Relaxed structures from a DFT study of SiH3(NMe2) adsorbed on bare anatase TiO2(101)

They can include metastable forms and reference structures, such as a clean host or a free molecule. Learned potentials proposed many of the starting structures, and made any amorphous part.

A slab (C2H9NO96SiTi48), relaxed in r2SCAN+rVV10 with the first 36 atoms held:
157
Lattice="11.3252 0 0 0 10.2475 0 0 0 34" pbc="T T F"
O 3.773 1.525 5
O 7.548 1.525 5
O 11.323 1.525 5
O 1.885 6.649 5
O 5.661 6.649 5
O 9.436 6.649 5
O 1.886 3.627 5.66
O 5.661 3.627 5.66
O 9.436 3.627 5.66
O 3.773 8.751 5.66
O 7.548 8.751 5.66
O 11.323 8.751 5.66
Ti 3.774 3.12 5.878
Ti 7.549 3.12 5.878
Ti 11.324 3.12 5.878
Ti 1.886 8.243 5.878
Ti 5.661 8.243 5.878
Ti 9.436 8.243 5.878
Ti 3.773 0.345 6.408
Ti 7.548 0.345 6.408
Ti 11.323 0.345 6.408
O 3.773 5.083 6.402
O 7.548 5.083 6.402
O 11.323 5.083 6.402
Ti 1.885 5.469 6.408
Ti 5.66 5.469 6.408
Ti 9.435 5.469 6.408
O 1.886 10.207 6.402
O 5.661 10.207 6.402
O 9.436 10.207 6.402
O 3.773 2.171 7.378
O 7.549 2.171 7.378
O 11.324 2.171 7.378
O 1.886 7.295 7.378
O 5.661 7.295 7.378
O 9.436 7.295 7.378
O 7.548 10.165 8.449
O 1.886 5.035 8.46
O 5.659 5.039 8.451
O 9.437 5.04 8.45
O 3.774 10.166 8.451
O 11.324 10.166 8.451
Ti -0.001 1.671 9.32
Ti 3.772 1.671 9.321
Ti 7.548 1.672 9.32
Ti 1.887 6.778 9.318
Ti 5.66 6.794 9.321
Ti 9.437 6.795 9.321
O 1.886 2.07 9.373
O 5.661 2.071 9.37
O 9.436 2.071 9.37
O 0.001 7.191 9.372
O 3.772 7.191 9.373
O 7.549 7.193 9.369
O 7.548 3.565 9.947
O 11.324 3.564 9.949
O 1.887 8.688 9.939
O 5.661 8.689 9.938
O 9.437 8.689 9.938
O 3.773 3.564 9.95
Ti 1.886 3.942 10.021
Ti 5.66 3.951 9.991
Ti 9.436 3.952 9.99
Ti 0.004 9.072 9.988
Ti 3.769 9.073 9.988
Ti 7.549 9.074 9.985
O 0.003 0.613 10.846
O 3.769 0.612 10.845
O 7.548 0.609 10.841
O 1.888 5.727 10.85
O 5.663 5.733 10.844
O 9.436 5.734 10.843
O 1.884 3.515 11.991
O 5.653 3.529 11.962
O 9.442 3.529 11.96
O 3.776 8.658 11.954
O 7.549 8.654 11.953
O 11.323 8.657 11.953
Ti 0.002 0.198 12.804
Ti 3.769 0.195 12.809
Ti 7.547 0.192 12.805
Ti 1.889 5.284 12.81
Ti 5.662 5.314 12.812
Ti 9.439 5.315 12.813
O 1.885 0.58 12.876
O 5.659 0.577 12.859
O 9.438 0.581 12.858
O 0.002 5.694 12.859
O 3.775 5.694 12.861
O 7.55 5.697 12.859
O 7.547 2.072 13.424
O 1.888 7.194 13.417
O 5.662 7.193 13.43
O 9.439 7.193 13.427
O 3.773 2.066 13.46
O 11.324 2.064 13.471
Ti 5.661 2.47 13.485
Ti 9.435 2.472 13.481
Ti 0.009 7.586 13.466
Ti 3.767 7.589 13.469
Ti 7.55 7.595 13.474
Ti 1.887 2.453 13.579
O 0.008 9.345 14.343
O 3.764 9.349 14.346
O 7.551 9.35 14.342
O 1.889 4.235 14.369
O 5.667 4.226 14.354
O 9.442 4.231 14.352
O 5.669 1.977 15.431
O 9.394 1.99 15.423
O 0.009 7.105 15.415
O 3.762 7.104 15.412
O 7.555 7.101 15.425
O 1.9 1.985 15.515
Ti 0.002 8.953 16.348
Ti 1.891 3.798 16.392
Ti 5.67 3.813 16.389
Ti 9.449 3.816 16.393
O 0 4.212 16.392
O 3.783 4.201 16.398
O 7.559 4.202 16.394
Ti 3.778 8.943 16.367
Ti 7.546 8.927 16.383
O 1.893 9.343 16.428
O 5.664 9.332 16.359
O 9.43 9.322 16.373
Ti 5.668 1.034 16.931
Ti 9.418 1.032 16.909
Ti 0.01 6.171 16.921
Ti 3.775 6.156 16.909
Ti 7.555 6.155 16.924
O 11.303 0.545 17.086
Ti 1.884 1.013 17.126
O 5.67 5.652 17.145
O 3.795 0.522 17.197
O 7.545 0.517 17.172
O 1.892 5.676 17.152
O 9.443 5.658 17.157
O 5.682 2.638 17.803
O 9.458 2.627 17.802
O 3.818 7.757 17.779
O 7.543 7.759 17.799
O 11.319 7.782 17.785
O 1.885 2.718 17.854
H 1.781 8.686 19.168
N 1.74 0.539 19.416
H 3.35 9.412 19.529
H 11.104 10.006 19.511
H 11.2 1.54 19.573
H 3.987 2.007 19.635
C 2.287 9.451 19.757
C 0.339 0.61 19.902
Si 2.679 1.804 20.281
H 1.889 3.039 20.431
H 2.143 9.237 20.821
H 0.311 0.559 20.998
H 2.886 1.23 21.64

A slab (C2H9NO96SiTi48), relaxed in r2SCAN+rVV10 with the first 36 atoms held:
157
Lattice="11.3252 0 0 0 10.2475 0 0 0 34" pbc="T T F"
O 3.773 1.525 5
O 7.548 1.525 5
O 11.323 1.525 5
O 1.885 6.649 5
O 5.661 6.649 5
O 9.436 6.649 5
O 1.886 3.627 5.66
O 5.661 3.627 5.66
O 9.436 3.627 5.66
O 3.773 8.751 5.66
O 7.548 8.751 5.66
O 11.323 8.751 5.66
Ti 3.774 3.12 5.878
Ti 7.549 3.12 5.878
Ti 11.324 3.12 5.878
Ti 1.886 8.243 5.878
Ti 5.661 8.243 5.878
Ti 9.436 8.243 5.878
Ti 3.773 0.345 6.408
Ti 7.548 0.345 6.408
Ti 11.323 0.345 6.408
O 3.773 5.083 6.402
O 7.548 5.083 6.402
O 11.323 5.083 6.402
Ti 1.885 5.469 6.408
Ti 5.66 5.469 6.408
Ti 9.435 5.469 6.408
O 1.886 10.207 6.402
O 5.661 10.207 6.402
O 9.436 10.207 6.402
O 3.773 2.171 7.378
O 7.549 2.171 7.378
O 11.324 2.171 7.378
O 1.886 7.295 7.378
O 5.661 7.295 7.378
O 9.436 7.295 7.378
O 1.886 5.044 8.447
O 5.661 5.045 8.448
O 9.436 5.044 8.448
O 0 10.159 8.46
O 3.773 10.158 8.463
O 7.548 10.162 8.452
Ti 3.772 1.65 9.316
Ti 0 1.657 9.318
Ti 7.548 1.673 9.32
Ti 1.886 6.8 9.318
Ti 5.66 6.799 9.319
Ti 9.438 6.799 9.319
O 1.887 2.065 9.372
O 5.659 2.066 9.372
O 9.437 2.067 9.372
O -0.001 7.197 9.372
O 3.773 7.196 9.373
O 7.549 7.197 9.369
O -0.001 3.566 9.931
O 3.773 3.566 9.933
O 7.548 3.565 9.932
Ti 1.888 3.947 9.978
Ti 5.654 3.948 9.981
Ti 9.44 3.949 9.982
O 1.886 8.686 9.961
O 5.661 8.688 9.955
O 9.436 8.689 9.954
Ti -0.001 9.07 10.021
Ti 3.774 9.065 10.034
Ti 7.549 9.076 9.991
O 0 0.609 10.849
O 7.548 0.61 10.844
O 1.889 5.737 10.842
O 5.656 5.739 10.842
O 9.441 5.738 10.842
O 3.771 0.607 10.852
O 1.883 3.539 11.945
O 5.662 3.54 11.945
O 9.436 3.538 11.947
O 0.001 8.649 11.988
O 3.774 8.644 11.999
O 7.548 8.652 11.964
Ti -0.001 0.173 12.812
Ti 3.771 0.159 12.808
Ti 7.548 0.199 12.809
Ti 1.889 5.336 12.793
Ti 5.656 5.333 12.797
Ti 9.442 5.331 12.8
O 1.886 0.574 12.869
O 5.658 0.575 12.859
O 9.436 0.579 12.857
O 0.001 5.713 12.869
O 3.774 5.712 12.874
O 7.549 5.716 12.854
O 0.001 2.077 13.422
O 3.77 2.078 13.412
O 7.547 2.074 13.425
Ti 1.889 2.472 13.448
Ti 5.648 2.469 13.451
Ti 9.444 2.472 13.457
O 1.889 7.194 13.463
O 5.658 7.193 13.475
O 9.439 7.193 13.474
Ti 7.549 7.6 13.486
Ti 0.004 7.587 13.567
Ti 3.771 7.574 13.609
O 1.895 4.235 14.336
O 5.648 4.234 14.334
O 9.444 4.233 14.333
O 3.772 9.368 14.375
O 7.549 9.362 14.351
O 11.32 9.373 14.365
O 1.892 2.018 15.421
O 5.637 2 15.4
O 9.445 2.001 15.414
O 7.539 7.122 15.435
O 0.055 7.129 15.492
O 3.737 7.117 15.532
Ti 1.887 3.807 16.325
Ti 5.667 3.821 16.336
Ti 9.434 3.818 16.349
O 7.547 4.217 16.342
O 0.021 4.282 16.374
O 3.752 4.288 16.418
Ti 3.766 8.933 16.387
Ti 11.322 8.943 16.393
Ti 7.548 8.97 16.38
O 1.885 9.35 16.426
O 5.665 9.352 16.377
O 9.43 9.359 16.374
Ti 1.886 1.05 16.923
Ti 5.652 1.044 16.897
Ti 9.444 1.053 16.917
Ti 7.547 6.193 16.938
O 3.773 0.579 17.142
O 7.549 0.557 17.137
O 11.323 0.574 17.141
Ti 11.2 6.173 17.091
O 5.708 5.652 17.22
O 9.392 5.663 17.168
Ti 3.892 6.168 17.204
O 1.876 5.66 17.474
O 1.876 2.671 17.773
O 5.697 2.657 17.752
O 9.44 2.673 17.773
O 7.547 7.788 17.804
O 11.236 7.853 17.836
O 3.831 7.88 17.86
H 0.1 5.567 18.856
H 3.724 3.505 18.986
Si 1.713 5.617 19.22
N 3.599 5.601 19.311
H 5.202 4.252 19.612
C 4.112 4.262 19.662
H 1.519 6.908 19.915
H 1.494 4.365 19.983
H 3.763 7.553 20.113
H 5.247 6.59 20.188
C 4.158 6.557 20.284
H 3.806 4.001 20.681
H 3.911 6.241 21.304

A slab (C2H9NO96SiTi48), relaxed in r2SCAN+rVV10 with the first 36 atoms held:
157
Lattice="11.3252 0 0 0 10.2475 0 0 0 34" pbc="T T F"
O 3.773 1.525 5
O 7.548 1.525 5
O 11.323 1.525 5
O 1.885 6.649 5
O 5.661 6.649 5
O 9.436 6.649 5
O 1.886 3.627 5.66
O 5.661 3.627 5.66
O 9.436 3.627 5.66
O 3.773 8.751 5.66
O 7.548 8.751 5.66
O 11.323 8.751 5.66
Ti 3.774 3.12 5.878
Ti 7.549 3.12 5.878
Ti 11.324 3.12 5.878
Ti 1.886 8.243 5.878
Ti 5.661 8.243 5.878
Ti 9.436 8.243 5.878
Ti 3.773 0.345 6.408
Ti 7.548 0.345 6.408
Ti 11.323 0.345 6.408
O 3.773 5.083 6.402
O 7.548 5.083 6.402
O 11.323 5.083 6.402
Ti 1.885 5.469 6.408
Ti 5.66 5.469 6.408
Ti 9.435 5.469 6.408
O 1.886 10.207 6.402
O 5.661 10.207 6.402
O 9.436 10.207 6.402
O 3.773 2.171 7.378
O 7.549 2.171 7.378
O 11.324 2.171 7.378
O 1.886 7.295 7.378
O 5.661 7.295 7.378
O 9.436 7.295 7.378
O 9.438 5.041 8.449
O 7.548 10.164 8.45
O 1.887 5.037 8.458
O 5.66 5.041 8.451
O 3.773 10.165 8.454
O 11.323 10.165 8.455
Ti 3.776 1.668 9.322
Ti 7.549 1.67 9.321
Ti 11.323 1.667 9.322
Ti 1.885 6.784 9.306
Ti 5.659 6.796 9.321
Ti 9.436 6.796 9.32
O 1.887 2.07 9.373
O 5.661 2.07 9.372
O 9.437 2.069 9.371
O -0.001 7.194 9.372
O 3.77 7.193 9.372
O 7.548 7.195 9.367
O -0.001 3.564 9.944
O 3.774 3.564 9.948
O 7.549 3.565 9.944
O 1.885 8.689 9.943
O 5.659 8.689 9.943
O 9.437 8.689 9.944
Ti 1.886 3.934 10.02
Ti 5.661 3.953 9.991
Ti 9.437 3.951 9.989
Ti 0.002 9.074 9.999
Ti 3.768 9.073 9.997
Ti 7.548 9.074 9.989
O 3.767 0.612 10.849
O 7.548 0.609 10.842
O 1.882 5.735 10.842
O 5.661 5.736 10.842
O 9.431 5.734 10.841
O 0.008 0.614 10.851
O 1.886 3.529 11.989
O 5.658 3.536 11.96
O 9.449 3.53 11.955
O 3.772 8.658 11.965
O 7.546 8.654 11.957
O 11.323 8.659 11.965
Ti 3.779 0.192 12.814
Ti 7.55 0.191 12.809
Ti 11.323 0.194 12.82
Ti 1.881 5.316 12.765
Ti 5.656 5.323 12.81
Ti 9.432 5.321 12.806
O 3.769 5.71 12.85
O 1.888 0.588 12.893
O 5.66 0.577 12.864
O 9.44 0.579 12.861
O 7.544 5.704 12.855
O 11.321 5.707 12.855
O 7.549 2.076 13.411
O 1.882 7.203 13.438
O 5.659 7.197 13.44
O 9.433 7.196 13.432
O 0 2.069 13.476
O 3.779 2.072 13.451
Ti 5.663 2.477 13.483
Ti 9.435 2.476 13.481
Ti 0 7.595 13.491
Ti 3.763 7.592 13.492
Ti 7.546 7.598 13.483
Ti 1.891 2.441 13.58
O 9.42 4.231 14.341
O 7.549 9.352 14.345
O 5.647 4.234 14.351
O 1.884 4.285 14.35
O 0.003 9.352 14.354
O 3.768 9.351 14.354
O 5.701 1.99 15.426
O 9.392 1.984 15.426
O 3.782 7.105 15.439
O 7.554 7.1 15.433
O 11.302 7.11 15.44
O 1.933 2.085 15.51
Ti 1.885 3.851 16.24
O 11.308 4.242 16.318
Ti 5.661 3.817 16.387
Ti 9.443 3.821 16.378
O 3.766 4.204 16.412
O 7.547 4.201 16.385
Ti 3.809 8.943 16.381
Ti 7.55 8.918 16.395
Ti 11.285 8.929 16.392
O 1.882 9.342 16.417
O 5.675 9.318 16.367
O 9.421 9.316 16.367
Ti 5.676 1.04 16.924
Ti 9.418 1.042 16.929
Ti 7.549 6.149 16.934
Ti 11.319 6.158 16.947
Ti 3.769 6.17 16.957
O 3.812 0.543 17.096
O 11.282 0.526 17.124
Ti 1.873 0.878 17.102
O 1.881 5.688 17.115
O 7.55 0.516 17.182
O 9.428 5.646 17.174
O 5.665 5.652 17.155
O 5.657 2.64 17.803
O 9.476 2.647 17.797
O 3.796 7.784 17.804
O 7.545 7.754 17.808
O 11.301 7.771 17.809
O 1.693 2.801 17.882
H 1.967 0.593 18.782
H 0.425 4.541 19.214
H 4.102 5.198 19.274
Si 1.331 3.369 19.405
H 2.519 5.949 19.679
C 3.274 5.237 20.013
H 4.51 2.829 20.123
H 0.696 2.279 20.163
N 2.701 3.932 20.243
C 3.653 2.975 20.793
H 3.17 2.008 20.943
H 3.726 5.632 20.93
H 4.025 3.327 21.761
